Relaxed structures from a DFT study of the Si vacancy at the 90° Shockley partial in Si (Fd-3m)

They can include metastable forms and reference structures, such as a clean host or a free molecule. Learned potentials proposed many of the starting structures, and made any amorphous part.

The defect in the dipole's cell (Si575, charge -1, net moment 1 μB), relaxed in r2SCAN:
575
Lattice="18.8433 -18.9121 -0.0004 21.0148 18.9121 -0.0003 0 0 15.3992" pbc="T T T"
Si 16.43 -13.015 0.025
Si 23.079 -12.992 0.041
Si 18.65 -12.218 0.026
Si 25.252 -12.158 0.037
Si 11.926 -9.873 0.015
Si 7.476 -6.659 0.044
Si 9.706 -5.789 0.04
Si 35.29 2.724 0.032
Si 30.727 5.713 0.002
Si 32.937 6.631 0.018
Si 26.257 9.052 -0.002
Si 28.497 9.852 0.025
Si 15.155 12.185 0.039
Si 21.75 12.21 0.034
Si 17.329 13.007 0.033
Si 23.966 12.997 0.041
Si 20.998 -16.154 0.087
Si 16.503 -15.38 0.055
Si 9.696 -3.372 0.062
Si 31.762 -2.848 0.133
Si 5.061 -2.749 0.1
Si 37.794 -0.406 0.094
Si 35.444 0.348 0.056
Si 8.646 2.899 0.126
Si 4.333 3.567 0.094
Si 17.22 15.359 0.071
Si 23.864 15.357 0.08
Si 19.394 16.166 0.072
Si 2.467 0.4 0.175
Si 4.728 -0.393 0.251
Si 9.091 0.62 0.528
Si 31.112 -0.656 0.699
Si 11.362 0.63 1.423
Si 28.935 -0.669 1.594
Si 15.752 -0.396 1.696
Si 24.676 0.404 1.74
Si 26.396 -3.622 1.84
Si 13.152 -3.476 1.821
Si 19.908 -3.543 1.836
Si 28.599 -2.956 1.838
Si 15.454 -2.743 1.821
Si 22.145 -2.737 1.834
Si 22.418 -0.387 1.781
Si 18.017 0.394 1.763
Si 18.29 2.744 1.822
Si 24.975 2.749 1.839
Si 11.776 2.913 1.785
Si 20.528 3.547 1.836
Si 27.274 3.482 1.845
Si 13.992 3.599 1.807
Si 14.052 5.939 1.848
Si 15.307 -12.221 1.948
Si 21.937 -9.856 1.918
Si 15.29 -9.848 1.917
Si 28.52 -9.794 1.875
Si 17.522 -9.061 1.911
Si 24.132 -9.051 1.913
Si 10.815 -9.039 1.942
Si 30.736 -6.785 1.883
Si 17.561 -6.696 1.874
Si 24.151 -6.711 1.88
Si 10.828 -6.63 1.95
Si 26.352 -5.951 1.865
Si 13.086 -5.859 1.873
Si 19.795 -5.903 1.872
Si 20.633 5.907 1.871
Si 27.341 5.859 1.887
Si 29.611 6.588 1.925
Si 16.258 6.709 1.871
Si 22.868 6.697 1.881
Si 9.685 6.802 1.865
Si 29.616 9.006 1.94
Si 16.276 9.055 1.911
Si 22.899 9.061 1.916
Si 11.905 9.812 1.879
Si 25.131 9.845 1.927
Si 18.474 9.856 1.915
Si 17.659 -16.154 1.986
Si 19.864 -15.362 1.997
Si 13.08 -13.034 1.953
Si 19.77 -13.006 1.957
Si 21.969 -12.209 1.957
Si 32.906 -5.958 1.972
Si 6.318 -5.888 1.973
Si 6.243 -3.515 2.01
Si 34.975 -2.755 2.015
Si 8.465 -2.649 2.022
Si 38.916 0.391 2.025
Si 31.936 2.649 1.993
Si 5.435 2.769 2.028
Si 34.16 3.505 1.975
Si 7.564 3.662 2.037
Si 7.506 5.994 1.968
Si 18.432 12.212 1.951
Si 25.106 12.217 1.96
Si 20.629 13.008 1.959
Si 20.516 15.366 1.995
Si 22.715 16.153 2.005
Si 32.84 -3.619 2.052
Si 1.346 -0.404 2.063
Si 34.557 -0.417 2.126
Si 5.803 0.422 2.195
Si 8.084 -0.31 2.385
Si 32.291 0.329 2.412
Si 12.38 -0.303 3.42
Si 28.001 0.309 3.545
Si 14.677 0.406 3.597
Si 12.028 -2.646 3.738
Si 19.09 -0.4 3.7
Si 25.726 -0.401 3.657
Si 21.346 0.407 3.713
Si 15 2.752 3.724
Si 10.773 3.761 3.736
Si 18.635 -9.846 3.843
Si 25.224 -9.827 3.843
Si 14.168 -9.053 3.839
Si 20.85 -9.052 3.839
Si 27.421 -9.05 3.804
Si 14.2 -6.671 3.803
Si 20.884 -6.693 3.804
Si 27.425 -6.731 3.794
Si 29.645 -6.053 3.801
Si 16.455 -5.904 3.795
Si 23.098 -5.891 3.801
Si 29.644 -3.75 3.78
Si 16.558 -3.54 3.754
Si 23.199 -3.534 3.77
Si 18.821 -2.752 3.759
Si 25.418 -2.749 3.759
Si 28.39 2.655 3.766
Si 21.613 2.758 3.761
Si 17.223 3.54 3.751
Si 23.874 3.547 3.768
Si 17.324 5.899 3.791
Si 23.974 5.909 3.803
Si 10.779 6.067 3.778
Si 12.999 6.744 3.78
Si 19.54 6.698 3.8
Si 26.23 6.676 3.814
Si 13.001 9.064 3.806
Si 19.57 9.057 3.835
Si 26.257 9.056 3.848
Si 15.195 9.848 3.842
Si 21.785 9.851 3.844
Si 20.992 -16.155 3.929
Si 16.541 -15.355 3.914
Si 16.448 -12.995 3.879
Si 23.076 -12.995 3.888
Si 18.663 -12.207 3.879
Si 25.25 -12.161 3.887
Si 11.929 -9.857 3.868
Si 7.478 -6.663 3.889
Si 9.707 -5.791 3.886
Si 9.697 -3.373 3.91
Si 5.061 -2.747 3.943
Si 35.342 2.758 3.917
Si 30.726 3.369 3.901
Si 4.328 3.564 3.939
Si 30.715 5.785 3.883
Si 32.946 6.654 3.878
Si 28.5 9.846 3.865
Si 15.16 12.186 3.892
Si 21.749 12.213 3.877
Si 17.337 13.005 3.884
Si 23.965 12.999 3.887
Si 17.233 15.358 3.931
Si 23.863 15.36 3.924
Si 19.409 16.164 3.934
Si 31.767 -2.869 4.004
Si 37.912 -0.393 3.999
Si 2.447 0.398 3.995
Si 35.648 0.4 4.029
Si 8.646 2.899 3.975
Si 4.716 -0.392 4.081
Si 31.329 -0.595 4.449
Si 9.09 0.62 4.377
Si 11.361 0.63 5.272
Si 29.071 -0.616 5.368
Si 15.755 -0.395 5.55
Si 22.421 -0.386 5.639
Si 18.022 0.394 5.623
Si 24.679 0.404 5.605
Si 11.775 2.913 5.635
Si 28.521 -9.795 5.727
Si 30.74 -6.781 5.737
Si 17.563 -6.692 5.727
Si 24.169 -6.693 5.731
Si 13.088 -5.854 5.724
Si 19.796 -5.9 5.725
Si 26.374 -5.924 5.716
Si 26.438 -3.587 5.689
Si 13.153 -3.473 5.672
Si 19.906 -3.541 5.692
Si 28.653 -2.9 5.685
Si 15.456 -2.741 5.673
Si 22.142 -2.736 5.693
Si 18.29 2.745 5.674
Si 24.978 2.751 5.69
Si 20.527 3.547 5.69
Si 27.278 3.486 5.697
Si 13.991 3.6 5.658
Si 14.052 5.94 5.702
Si 20.633 5.906 5.721
Si 27.34 5.866 5.737
Si 16.258 6.71 5.72
Si 22.867 6.698 5.732
Si 9.684 6.801 5.715
Si 11.905 9.815 5.731
Si 17.69 -16.14 5.846
Si 13.09 -13.017 5.81
Si 19.784 -12.993 5.81
Si 15.317 -12.211 5.801
Si 21.982 -12.198 5.808
Si 15.295 -9.84 5.77
Si 21.948 -9.844 5.769
Si 17.527 -9.055 5.764
Si 10.817 -9.027 5.796
Si 24.144 -9.037 5.764
Si 10.829 -6.621 5.801
Si 32.916 -5.966 5.831
Si 6.317 -5.886 5.817
Si 34.178 3.524 5.839
Si 7.505 5.993 5.819
Si 29.599 6.631 5.796
Si 29.611 9.034 5.798
Si 16.278 9.057 5.762
Si 22.898 9.063 5.765
Si 25.13 9.848 5.776
Si 18.478 9.853 5.764
Si 18.44 12.207 5.801
Si 25.104 12.219 5.808
Si 20.638 13.002 5.809
Si 20.533 15.358 5.848
Si 19.887 -15.349 5.85
Si 32.851 -3.632 5.918
Si 6.242 -3.513 5.856
Si 34.986 -2.756 5.869
Si 8.464 -2.648 5.87
Si 1.408 -0.399 5.927
Si 39.019 0.412 5.904
Si 31.961 2.652 5.867
Si 5.431 2.769 5.875
Si 7.561 3.661 5.886
Si 22.729 16.152 5.858
Si 34.617 -0.407 6.006
Si 5.79 0.42 6.036
Si 8.075 -0.31 6.229
Si 32.346 0.326 6.318
Si 12.376 -0.303 7.269
Si 28.091 0.32 7.369
Si 14.672 0.406 7.446
Si 25.792 -0.392 7.495
Si 27.438 -6.718 7.645
Si 16.458 -5.9 7.647
Si 29.669 -3.722 7.636
Si 16.56 -3.537 7.606
Si 23.22 -3.524 7.619
Si 18.824 -2.749 7.614
Si 25.445 -2.734 7.609
Si 12.027 -2.645 7.588
Si 19.105 -0.398 7.559
Si 21.37 0.405 7.58
Si 28.411 2.668 7.613
Si 14.999 2.75 7.574
Si 21.617 2.759 7.613
Si 17.222 3.542 7.601
Si 23.879 3.544 7.622
Si 10.771 3.762 7.586
Si 17.324 5.9 7.641
Si 10.779 6.069 7.63
Si 19.541 6.697 7.649
Si 12.997 6.75 7.632
Si 16.46 -12.984 7.732
Si 23.083 -12.989 7.741
Si 18.674 -12.198 7.73
Si 25.256 -12.153 7.738
Si 11.933 -9.847 7.72
Si 18.644 -9.838 7.694
Si 25.231 -9.818 7.694
Si 14.172 -9.046 7.691
Si 20.858 -9.044 7.69
Si 27.428 -9.039 7.654
Si 14.202 -6.665 7.654
Si 20.894 -6.686 7.655
Si 7.472 -6.65 7.74
Si 29.656 -6.03 7.653
Si 23.11 -5.881 7.652
Si 9.706 -5.786 7.738
Si 30.722 5.805 7.732
Si 23.974 5.908 7.655
Si 26.228 6.675 7.667
Si 32.954 6.668 7.734
Si 13.001 9.073 7.66
Si 19.572 9.054 7.684
Si 26.255 9.058 7.699
Si 15.198 9.848 7.695
Si 21.787 9.849 7.695
Si 28.492 9.865 7.719
Si 21.753 12.21 7.73
Si 17.347 13 7.732
Si 23.969 12.998 7.74
Si 21.004 -16.15 7.785
Si 16.56 -15.343 7.767
Si 9.695 -3.369 7.76
Si 5.066 -2.749 7.796
Si 37.974 -0.391 7.839
Si 35.366 2.769 7.771
Si 8.643 2.9 7.825
Si 30.742 3.393 7.754
Si 4.337 3.57 7.792
Si 15.169 12.184 7.75
Si 17.249 15.35 7.776
Si 23.869 15.359 7.778
Si 19.424 16.161 7.779
Si 31.8 -2.865 7.88
Si 4.734 -0.392 7.943
Si 2.478 0.404 7.865
Si 35.736 0.419 7.865
Si 9.082 0.62 8.225
Si 31.392 -0.592 8.381
Si 11.356 0.628 9.121
Si 29.126 -0.594 9.234
Si 15.749 -0.395 9.397
Si 26.463 -3.573 9.54
Si 13.151 -3.472 9.522
Si 19.92 -3.535 9.542
Si 28.676 -2.873 9.542
Si 15.453 -2.74 9.523
Si 22.162 -2.73 9.544
Si 22.478 -0.384 9.499
Si 18.013 0.396 9.466
Si 24.771 0.395 9.476
Si 18.289 2.746 9.523
Si 24.992 2.749 9.54
Si 11.773 2.91 9.484
Si 20.527 3.549 9.539
Si 27.286 3.478 9.549
Si 13.989 3.597 9.506
Si 14.052 5.936 9.549
Si 15.302 -9.831 9.62
Si 21.953 -9.839 9.62
Si 28.527 -9.782 9.578
Si 10.815 -9.023 9.646
Si 17.533 -9.048 9.614
Si 24.15 -9.029 9.615
Si 30.749 -6.752 9.594
Si 17.57 -6.686 9.577
Si 24.18 -6.685 9.582
Si 13.087 -5.853 9.575
Si 19.804 -5.894 9.576
Si 26.386 -5.91 9.566
Si 20.633 5.909 9.573
Si 27.343 5.861 9.587
Si 29.594 6.647 9.639
Si 16.258 6.707 9.571
Si 22.867 6.699 9.583
Si 9.687 6.811 9.567
Si 29.607 9.045 9.643
Si 16.279 9.053 9.613
Si 22.899 9.062 9.617
Si 11.907 9.837 9.584
Si 18.48 9.848 9.613
Si 25.131 9.846 9.629
Si 18.443 12.199 9.649
Si 17.695 -16.143 9.701
Si 19.89 -15.349 9.703
Si 13.105 -13.006 9.661
Si 19.786 -12.992 9.662
Si 15.327 -12.2 9.652
Si 21.984 -12.194 9.66
Si 10.828 -6.619 9.651
Si 6.317 -5.886 9.674
Si 32.928 -5.946 9.686
Si 6.242 -3.513 9.712
Si 35.001 -2.755 9.7
Si 8.464 -2.648 9.723
Si 31.985 2.689 9.701
Si 5.435 2.772 9.73
Si 34.197 3.538 9.689
Si 7.565 3.665 9.739
Si 7.509 5.999 9.67
Si 25.105 12.218 9.661
Si 20.639 13 9.661
Si 20.535 15.356 9.7
Si 22.731 16.152 9.711
Si 32.861 -3.61 9.811
Si 1.413 -0.399 9.786
Si 34.709 -0.392 9.804
Si 39.023 0.409 9.771
Si 5.797 0.423 9.898
Si 8.079 -0.31 10.086
Si 32.494 0.393 10.19
Si 12.374 -0.303 11.118
Si 28.274 0.292 11.319
Si 14.671 0.406 11.295
Si 12.026 -2.646 11.439
Si 19.097 -0.398 11.395
Si 25.902 -0.401 11.381
Si 21.358 0.406 11.406
Si 14.998 2.751 11.423
Si 10.772 3.76 11.435
Si 18.642 -9.842 11.544
Si 25.245 -9.801 11.544
Si 14.17 -9.048 11.541
Si 20.857 -9.045 11.54
Si 27.443 -9.008 11.504
Si 14.201 -6.667 11.504
Si 20.898 -6.685 11.505
Si 27.47 -6.676 11.494
Si 16.456 -5.901 11.496
Si 23.116 -5.877 11.502
Si 29.686 -5.945 11.503
Si 29.757 -3.611 11.494
Si 16.558 -3.538 11.453
Si 23.235 -3.52 11.471
Si 18.821 -2.749 11.457
Si 25.467 -2.729 11.464
Si 28.436 2.667 11.458
Si 21.619 2.759 11.46
Si 17.221 3.541 11.45
Si 23.883 3.543 11.468
Si 17.324 5.899 11.491
Si 23.976 5.907 11.503
Si 10.779 6.066 11.477
Si 12.998 6.745 11.478
Si 19.54 6.699 11.501
Si 26.231 6.671 11.517
Si 13.001 9.066 11.502
Si 19.571 9.057 11.538
Si 15.197 9.844 11.545
Si 21.786 9.85 11.547
Si 21.003 -16.149 11.639
Si 16.549 -15.357 11.616
Si 16.453 -12.996 11.582
Si 23.088 -12.983 11.591
Si 18.668 -12.203 11.581
Si 25.261 -12.141 11.588
Si 11.932 -9.847 11.569
Si 7.474 -6.657 11.595
Si 9.705 -5.788 11.59
Si 9.695 -3.371 11.612
Si 5.063 -2.748 11.65
Si 35.36 2.738 11.624
Si 30.735 3.431 11.581
Si 4.338 3.573 11.644
Si 30.715 5.823 11.563
Si 32.948 6.669 11.576
Si 26.257 9.053 11.55
Si 28.496 9.855 11.576
Si 15.164 12.178 11.599
Si 21.752 12.21 11.583
Si 17.345 12.989 11.577
Si 23.967 12.998 11.592
Si 17.245 15.334 11.611
Si 23.866 15.358 11.632
Si 19.418 16.153 11.631
Si 31.851 -2.611 11.71
Si 37.962 -0.402 11.701
Si 2.468 0.403 11.729
Si 35.716 0.381 11.738
Si 8.645 2.899 11.676
Si 4.728 -0.392 11.8
Si 9.087 0.62 12.078
Si 31.981 -0.121 12.544
Si 11.359 0.629 12.973
Si 15.751 -0.395 13.245
Si 29.401 -0.516 13.26
Si 22.442 -0.388 13.321
Si 18.016 0.395 13.312
Si 24.714 0.394 13.275
Si 11.775 2.912 13.334
Si 28.521 -9.792 13.422
Si 30.733 -6.777 13.424
Si 17.558 -6.701 13.425
Si 24.194 -6.67 13.43
Si 13.086 -5.855 13.424
Si 19.793 -5.904 13.422
Si 26.405 -5.881 13.415
Si 13.152 -3.474 13.372
Si 19.908 -3.543 13.385
Si 26.508 -3.533 13.393
Si 28.733 -2.794 13.405
Si 15.454 -2.741 13.371
Si 22.146 -2.736 13.383
Si 31.887 2.394 13.405
Si 18.29 2.746 13.372
Si 24.992 2.743 13.384
Si 20.528 3.548 13.386
Si 27.295 3.467 13.394
Si 13.99 3.598 13.356
Si 14.052 5.938 13.398
Si 20.633 5.908 13.422
Si 27.346 5.85 13.436
Si 16.258 6.707 13.422
Si 22.867 6.698 13.432
Si 9.684 6.803 13.413
Si 11.901 9.818 13.422
Si 13.055 -13.082 13.495
Si 19.784 -12.994 13.511
Si 15.285 -12.245 13.495
Si 21.983 -12.193 13.509
Si 15.282 -9.864 13.467
Si 21.957 -9.836 13.468
Si 17.515 -9.069 13.462
Si 10.815 -9.029 13.497
Si 24.155 -9.02 13.463
Si 10.828 -6.623 13.502
Si 32.9 -5.957 13.524
Si 6.317 -5.887 13.525
Si 34.981 -2.787 13.529
Si 34.37 -0.504 13.467
Si 34.084 3.432 13.498
Si 7.507 5.994 13.518
Si 29.604 6.619 13.497
Si 29.612 9.026 13.502
Si 16.278 9.052 13.464
Si 22.899 9.062 13.467
Si 25.131 9.845 13.478
Si 18.476 9.854 13.467
Si 18.436 12.209 13.505
Si 25.105 12.217 13.511
Si 20.635 13 13.513
Si 17.683 -16.149 13.55
Si 19.882 -15.351 13.555
Si 32.828 -3.623 13.567
Si 6.242 -3.514 13.562
Si 8.464 -2.648 13.574
Si 1.392 -0.402 13.648
Si 38.991 0.402 13.634
Si 5.434 2.769 13.58
Si 7.564 3.662 13.588
Si 20.526 15.355 13.552
Si 22.723 16.151 13.563
Si 5.797 0.421 13.75
Si 8.081 -0.31 13.937
Si 12.378 -0.303 14.968
Si 28.043 0.299 15.083
Si 14.674 0.406 15.144
Si 19.096 -0.4 15.243
Si 25.75 -0.399 15.199
Si 20.886 -6.696 15.35
Si 27.429 -6.727 15.342
Si 29.647 -6.053 15.348
Si 16.453 -5.907 15.344
Si 23.101 -5.89 15.346
Si 29.652 -3.751 15.335
Si 16.557 -3.542 15.302
Si 23.211 -3.534 15.31
Si 18.82 -2.752 15.306
Si 25.432 -2.742 15.3
Si 12.027 -2.646 15.288
Si 21.356 0.405 15.25
Si 28.395 2.636 15.328
Si 14.999 2.751 15.273
Si 21.617 2.758 15.307
Si 17.223 3.541 15.3
Si 23.881 3.542 15.311
Si 10.773 3.762 15.285
Si 17.324 5.898 15.341
Si 10.779 6.068 15.326
Si 12.997 6.747 15.327
Si 12.999 9.068 15.35
Si 18.63 -9.855 15.39
Si 25.227 -9.824 15.392
Si 14.163 -9.062 15.387
Si 20.847 -9.056 15.386
Si 27.423 -9.046 15.351
Si 14.198 -6.677 15.352
Si 30.746 3.254 15.364
Si 23.976 5.906 15.351
Si 19.54 6.698 15.35
Si 26.232 6.67 15.362
Si 19.57 9.057 15.387
Si 15.193 9.848 15.392
Si 21.785 9.85 15.397
